Relaxed surfaces of ScHfSi2 (Amm2)

Miller indices refer to the conventional cell with roughly a = 3.7 Å, b = 3.8 Å, c = 9.8 Å. A slab's termination, or an adsorbate's site, needn't be the most stable one. Unless it was free, the lattice is the bulk crystal's, which may come from another functional.

A (001) slab (3 Hf, 3 Sc and 6 Si atoms), relaxed in r2SCAN with the first 4 atoms held:
12
Lattice="3.7009 0 0 0 3.821 0 0 0 27.6179" pbc="T T F"
Sc 0 1.91 12.417
Si 1.85 0 13.025
Si 0 0 14.625
Hf 1.85 1.91 15.201
Sc 0 0 7.615
Si 1.85 1.91 8.066
Si 0 1.91 9.727
Hf 1.85 0 10.262
Sc 0 0 17.347
Si 1.85 1.91 17.934
Si 0 1.91 19.792
Hf 1.85 0 19.937

A (111) slab (6 Hf, 6 Sc and 12 Si atoms), relaxed in r2SCAN with the first 8 atoms held:
24
Lattice="5.2755 0 0 1.3837 5.1363 0 0 0 28.697" pbc="T T F"
Si 1.364 3.545 12.633
Hf 1.208 0.832 12.783
Sc 3.889 2.864 13.34
Si 3.764 0.143 13.498
Si 5.256 1.075 15.199
Hf 1.208 3.499 15.349
Sc 2.506 0.394 15.906
Si 3.764 2.81 16.064
Si 2.744 3.333 7.397
Hf 2.575 0.663 7.824
Si 6.567 5.106 8.143
Sc 5.28 2.714 8.214
Si 1.335 0.874 10.101
Hf 2.599 3.297 10.189
Sc 3.887 0.191 10.742
Si 5.147 2.62 10.933
Si 5.262 3.739 17.751
Hf 5.102 1.034 17.949
Sc 2.502 3.054 18.491
Si 2.421 0.331 18.631
Hf 5.13 3.629 20.398
Si 3.855 1.223 20.539
Sc 1.168 0.563 21.011
Si 2.445 3.034 21.269

A (110) slab (8 Hf, 8 Sc and 16 Si atoms), relaxed in r2SCAN:
32
Lattice="5.3194 0 0 0 9.8348 0 0 0 24.3043" pbc="T T F"
Si 5.306 2.71 7.401
Si 2.614 9.188 7.469
Sc 0.03 0.012 7.572
Hf 2.675 2.042 7.699
Si 1.329 4.322 8.588
Si 4.009 7.609 8.637
Sc 3.994 4.893 8.79
Hf 1.352 7.096 8.921
Hf 5.232 2.143 10.136
Sc 2.583 0.022 10.18
Si 2.561 2.729 10.212
Si 5.233 9.223 10.204
Sc 1.196 4.943 11.416
Hf 3.853 7.08 11.43
Si 3.866 4.337 11.453
Si 1.204 7.645 11.513
Si 5.148 2.728 12.791
Sc 5.156 0.026 12.888
Hf 2.5 2.163 12.874
Si 2.486 9.254 12.851
Si 1.119 4.306 14.1
Sc 3.769 4.939 14.125
Si 3.791 7.646 14.092
Hf 1.12 7.06 14.168
Hf 5 2.178 15.384
Sc 2.358 9.81 15.514
Si 2.343 2.692 15.667
Si 5.023 9.24 15.716
Hf 3.677 6.959 16.606
Sc 1.002 4.929 16.733
Si 3.738 4.27 16.835
Si 1.046 7.627 16.903

A (100) slab (4 Hf, 4 Sc and 8 Si atoms), relaxed in r2SCAN with the first 8 atoms held:
16
Lattice="3.821 0 0 1.9105 4.9174 0 0 0 27.9531" pbc="T T F"
Si 1.91 0.606 11.201
Hf 3.821 2.781 11.201
Si 1.91 2.205 13.051
Sc 1.91 4.915 13.051
Si 1.91 0.606 14.902
Hf 3.821 2.781 14.902
Si 1.91 2.205 16.752
Sc 1.91 4.915 16.752
Si 1.91 0.862 7.39
Hf 3.821 2.833 7.654
Sc 3.821 0.038 9.28
Si 1.91 2.244 9.363
Si 1.91 0.574 18.621
Hf 3.821 2.734 18.636
Sc 1.91 4.894 20.424
Si 1.91 2.01 20.512
